Relaxed structures: Fm-3m CeO2(111) on P-3m1 ZrS2(0001)

1 cell of CeO2(111) on 1 of ZrS2(0001), with [1-10] along [11-20]; the film is strained by −4.1% and −4.1% in the plane and +5.2% along its normal. The learned potential PET-MAD placed the film on the substrate, for up to three pairs of terminations. DFT then relaxed up to 6 Å on each side of the interface, with the rest of the substrate held and the rest of the film rigid, and the same atoms of each slab alone.

The interface (6 Ce, 12 O, 8 S and 4 Zr atoms), relaxed in r2SCAN+rVV10:
30
Lattice="3.6779 0 0 -1.8389 3.1851 0 0 0 56" pbc="T T F"
S 1.838 1.054 7.526
Zr 1.835 3.173 8.965
S 0 2.119 10.398
S 1.839 1.062 13.32
Zr 0 0 14.761
S 0 2.123 16.202
S 1.839 1.062 19.177
Zr 0 0 20.618
S 0 2.123 22.058
S 1.856 1.084 25.005
Zr 0.017 0.022 26.443
S 0.017 2.146 27.879
O 0.031 0.036 30.444
Ce 0.031 2.16 31.287
O 1.87 1.098 32.128
O 0.032 2.161 33.713
Ce 1.871 1.099 34.558
O 0.032 0.038 35.397
O 1.872 1.1 37.008
Ce 0.033 0.038 37.848
O 0.033 2.162 38.687
O 0.033 0.038 40.303
Ce 0.033 2.162 41.143
O 1.872 1.1 41.982
O 0.033 2.161 43.583
Ce 1.872 1.101 44.416
O 0.034 0.039 45.266
O 1.875 1.101 46.861
Ce 0.037 0.038 47.705
O 0.039 2.163 48.555

The strained slab of Fm-3m CeO2(111) alone (6 Ce and 12 O atoms), relaxed in r2SCAN+rVV10:
18
Lattice="3.6779 0 0 -1.8389 3.1851 0 0 0 32" pbc="T T F"
O 0.04 0.049 6.937
Ce 0.04 2.173 7.786
O 1.879 1.111 8.632
O 0.04 2.171 10.218
Ce 1.879 1.11 11.061
O 0.04 0.049 11.904
O 1.88 1.109 13.514
Ce 0.041 0.048 14.354
O 0.041 2.171 15.193
O 0.041 0.048 16.809
Ce 0.041 2.171 17.649
O 1.88 1.11 18.488
O 0.041 2.171 20.089
Ce 1.88 1.11 20.922
O 0.042 0.048 21.771
O 1.883 1.11 23.367
Ce 0.045 0.048 24.21
O 0.047 2.173 25.061
